Relaxed structures from a DFT study of O2 adsorbed on Ni-terminated δ-Ni2Si(100) (axes b < a < c)

They can include metastable forms and reference structures, such as a clean host or a free molecule. Learned potentials proposed many of the starting structures, and made any amorphous part.

A slab (Ni48O2Si24), relaxed in rev-vdW-DF2 with the first 32 atoms held:
74
Lattice="10.2355 0 0 -0.551 10.2207 0 0 0 22.5" pbc="T T F"
Ni 0.311 1.679 6
Ni 7.85 4.234 6
Ni 5.154 6.789 6
Ni 2.457 9.344 6
Ni 4.737 0.949 6.646
Ni 2.041 3.504 6.646
Ni 9.58 6.059 6.646
Ni 6.883 8.614 6.646
Si 9.008 0.055 6.872
Si 6.311 2.61 6.872
Si 3.615 5.165 6.872
Si 0.918 7.72 6.872
Si 2.542 1.332 7.232
Si -0.155 3.887 7.232
Si 7.384 6.443 7.232
Si 4.687 8.998 7.232
Ni 8.507 2.226 7.459
Ni 5.81 4.782 7.459
Ni 3.114 7.337 7.459
Ni 0.417 9.892 7.459
Ni 6.777 0.401 8.104
Ni 4.081 2.956 8.104
Ni 1.384 5.511 8.104
Ni 8.923 8.067 8.104
Ni 0.762 2.154 8.508
Ni 8.3 4.709 8.508
Ni 5.604 7.264 8.508
Ni 2.907 9.819 8.508
Ni 9.268 0.329 9.154
Ni 6.571 2.884 9.154
Ni 3.874 5.439 9.154
Ni 1.178 7.994 9.154
Si 4.989 1.221 9.329
Si 2.299 3.77 9.329
Si 9.836 6.333 9.348
Si 7.142 8.886 9.348
Si 8.746 2.458 9.788
Si 6.039 5.023 9.78
Si 3.332 7.588 9.788
Si 0.64 10.127 9.775
Ni 2.775 1.579 9.944
Ni 0.083 4.136 9.912
Ni 7.608 6.679 9.926
Ni 4.922 9.248 9.912
Ni 7.188 0.843 10.54
Ni 1.803 5.945 10.54
Ni 9.305 8.47 10.514
Ni 4.503 3.402 10.564
Ni 7.909 4.265 11.035
Ni 5.181 6.849 11.035
Ni 0.388 1.726 11.066
Ni 2.5 9.423 11.065
Ni 4.684 0.981 11.563
Ni 2.076 3.452 11.562
Ni 9.563 6.018 11.583
Ni 6.843 8.596 11.583
Ni 0.33 9.8 12.121
Ni 8.503 2.193 12.21
Si 6.277 2.567 12.175
Si -0.122 3.846 12.236
Ni 5.811 4.782 12.184
Si 3.574 5.13 12.173
Ni 3.08 7.332 12.209
Si 4.645 9.029 12.236
Si 7.375 6.433 12.255
Si 0.842 7.621 12.299
Si 8.362 10.195 12.298
Si 2.471 1.257 12.367
Ni 6.717 0.395 12.89
Ni 1.381 5.45 12.889
Ni 8.876 8.018 12.9
Ni 4.12 3 12.988
O 2.433 1.215 14.065
O 3.421 2.268 14.467

A slab (Ni48O2Si24, net moment 0.8 μB), relaxed in rev-vdW-DF2 with the first 32 atoms held:
74
Lattice="10.2355 0 0 -0.551 10.2207 0 0 0 22.5" pbc="T T F"
Ni 0.311 1.679 6
Ni 7.85 4.234 6
Ni 5.154 6.789 6
Ni 2.457 9.344 6
Ni 4.737 0.949 6.646
Ni 2.041 3.504 6.646
Ni 9.58 6.059 6.646
Ni 6.883 8.614 6.646
Si 9.008 0.055 6.872
Si 6.311 2.61 6.872
Si 3.615 5.165 6.872
Si 0.918 7.72 6.872
Si 2.542 1.332 7.232
Si -0.155 3.887 7.232
Si 7.384 6.443 7.232
Si 4.687 8.998 7.232
Ni 8.507 2.226 7.459
Ni 5.81 4.782 7.459
Ni 3.114 7.337 7.459
Ni 0.417 9.892 7.459
Ni 6.777 0.401 8.104
Ni 4.081 2.956 8.104
Ni 1.384 5.511 8.104
Ni 8.923 8.067 8.104
Ni 0.762 2.154 8.508
Ni 8.3 4.709 8.508
Ni 5.604 7.264 8.508
Ni 2.907 9.819 8.508
Ni 9.268 0.329 9.154
Ni 6.571 2.884 9.154
Ni 3.874 5.439 9.154
Ni 1.178 7.994 9.154
Si 4.997 1.223 9.349
Si 9.831 6.324 9.252
Si 2.308 3.77 9.352
Si 7.134 8.895 9.351
Si 8.731 2.464 9.792
Si 6.035 5.018 9.793
Si 3.348 7.575 9.777
Si 0.643 10.139 9.777
Ni 2.777 1.583 9.936
Ni 0.084 4.13 9.89
Ni 7.614 6.694 9.89
Ni 4.925 9.247 9.936
Ni 7.195 0.843 10.542
Ni 4.5 3.397 10.542
Ni 1.825 5.913 10.568
Ni 9.3 8.528 10.568
Ni 0.363 1.731 11.036
Ni 5.203 6.843 11.036
Ni 2.504 9.394 11.043
Ni 7.881 4.266 11.079
Ni 9.563 6.041 11.448
Ni 4.724 0.935 11.581
Ni 2 3.521 11.602
Ni 6.902 8.575 11.602
Si 0.908 7.709 11.909
Ni 8.494 2.178 12.225
Si -0.185 3.875 12.2
Ni 5.762 4.766 12.225
Si 7.373 6.412 12.2
Ni 3.115 7.312 12.216
Ni 0.392 9.892 12.216
Si 2.532 1.338 12.263
Si 6.254 2.55 12.275
Si 3.516 5.091 12.3
Si 4.694 8.989 12.263
Si 8.388 10.173 12.301
Ni 6.747 0.367 12.909
Ni 4.048 2.925 12.909
Ni 1.239 5.58 12.992
Ni 9 7.925 12.992
O 0.463 6.257 14.522
O 9.72 7.187 14.522

A slab (Ni48O2Si24), relaxed in rev-vdW-DF2 with the first 32 atoms held:
74
Lattice="10.2355 0 0 -0.551 10.2207 0 0 0 22.5" pbc="T T F"
Ni 0.311 1.679 6
Ni 7.85 4.234 6
Ni 5.154 6.789 6
Ni 2.457 9.344 6
Ni 4.737 0.949 6.646
Ni 2.041 3.504 6.646
Ni 9.58 6.059 6.646
Ni 6.883 8.614 6.646
Si 9.008 0.055 6.872
Si 6.311 2.61 6.872
Si 3.615 5.165 6.872
Si 0.918 7.72 6.872
Si 2.542 1.332 7.232
Si -0.155 3.887 7.232
Si 7.384 6.443 7.232
Si 4.687 8.998 7.232
Ni 8.507 2.226 7.459
Ni 5.81 4.782 7.459
Ni 3.114 7.337 7.459
Ni 0.417 9.892 7.459
Ni 6.777 0.401 8.104
Ni 4.081 2.956 8.104
Ni 1.384 5.511 8.104
Ni 8.923 8.067 8.104
Ni 0.762 2.154 8.508
Ni 8.3 4.709 8.508
Ni 5.604 7.264 8.508
Ni 2.907 9.819 8.508
Ni 9.268 0.329 9.154
Ni 6.571 2.884 9.154
Ni 3.874 5.439 9.154
Ni 1.178 7.994 9.154
Si 4.999 1.221 9.288
Si 9.837 6.335 9.288
Si 7.128 8.873 9.32
Si 2.319 3.798 9.445
Si 8.778 2.464 9.771
Si 6.015 5.04 9.803
Si 3.361 7.555 9.802
Si 0.64 10.175 9.771
Ni 2.801 1.605 9.906
Ni 0.104 4.161 9.907
Ni 7.606 6.677 9.904
Ni 4.909 9.232 9.904
Ni 7.257 0.777 10.512
Ni 9.273 8.567 10.512
Ni 4.535 3.433 10.605
Ni 1.837 5.991 10.606
Ni 7.835 4.218 11.027
Ni 2.443 9.329 11.027
Ni 0.493 1.87 11.063
Ni 4.948 6.575 11.293
Ni 4.694 0.86 11.487
Ni 9.492 6.01 11.488
Ni 6.748 8.472 11.547
Ni 2.166 3.637 11.739
Si 6.344 2.423 11.943
Si 0.729 7.742 11.942
Si 2.562 1.323 12.221
Ni 8.577 2.134 12.184
Si -0.165 3.906 12.223
Si 7.319 6.346 12.221
Si 4.596 8.929 12.222
Ni 0.322 9.956 12.184
Si 8.292 10.1 12.265
Ni 5.95 4.581 12.525
Ni 2.905 7.469 12.53
Ni 6.677 0.306 12.847
Si 3.58 5.136 12.81
Ni 8.832 7.961 12.846
Ni 4.234 2.676 12.986
Ni 1.095 5.65 12.987
O 4.595 4.316 13.861
O 2.709 6.104 13.867

A slab (Ni48O2Si24), relaxed in rev-vdW-DF2 with the first 32 atoms held:
74
Lattice="10.2355 0 0 -0.551 10.2207 0 0 0 22.5" pbc="T T F"
Ni 0.311 1.679 6
Ni 7.85 4.234 6
Ni 5.154 6.789 6
Ni 2.457 9.344 6
Ni 4.737 0.949 6.646
Ni 2.041 3.504 6.646
Ni 9.58 6.059 6.646
Ni 6.883 8.614 6.646
Si 9.008 0.055 6.872
Si 6.311 2.61 6.872
Si 3.615 5.165 6.872
Si 0.918 7.72 6.872
Si 2.542 1.332 7.232
Si -0.155 3.887 7.232
Si 7.384 6.443 7.232
Si 4.687 8.998 7.232
Ni 8.507 2.226 7.459
Ni 5.81 4.782 7.459
Ni 3.114 7.337 7.459
Ni 0.417 9.892 7.459
Ni 6.777 0.401 8.104
Ni 4.081 2.956 8.104
Ni 1.384 5.511 8.104
Ni 8.923 8.067 8.104
Ni 0.762 2.154 8.508
Ni 8.3 4.709 8.508
Ni 5.604 7.264 8.508
Ni 2.907 9.819 8.508
Ni 9.268 0.329 9.154
Ni 6.571 2.884 9.154
Ni 3.874 5.439 9.154
Ni 1.178 7.994 9.154
Si 2.293 3.782 9.339
Si 9.841 6.326 9.339
Si 7.145 8.882 9.3
Si 5 1.235 9.38
Si 8.732 2.47 9.77
Si 6.042 5.014 9.782
Si 3.336 7.597 9.778
Si 0.663 10.133 9.789
Ni 2.777 1.585 9.925
Ni 0.068 4.127 9.929
Ni 7.616 6.677 9.919
Ni 4.942 9.273 9.909
Ni 4.457 3.408 10.537
Ni 1.795 5.963 10.536
Ni 9.369 8.483 10.525
Ni 7.231 0.898 10.627
Ni 5.162 6.857 11.009
Ni 0.274 1.69 11.069
Ni 7.842 4.168 11.096
Ni 2.582 9.458 11.054
Ni 6.862 8.561 11.511
Ni 4.843 0.97 11.644
Ni 1.981 3.458 11.562
Ni 9.52 5.995 11.565
Si 8.449 10.149 12.073
Si 2.564 1.311 12.247
Ni 5.715 4.805 12.16
Si 3.482 5.121 12.229
Ni 3.052 7.341 12.2
Si 4.701 8.951 12.23
Ni 0.451 9.831 12.207
Si -0.182 3.849 12.255
Si 7.352 6.393 12.254
Si 0.809 7.603 12.273
Si 6.263 2.638 12.407
Ni 8.55 2.147 12.47
Ni 4.006 2.967 12.879
Ni 1.315 5.455 12.903
Ni 8.858 8.008 12.878
Ni 6.867 0.14 13.046
O 7.206 2.552 13.926
O 6.847 1.214 14.519
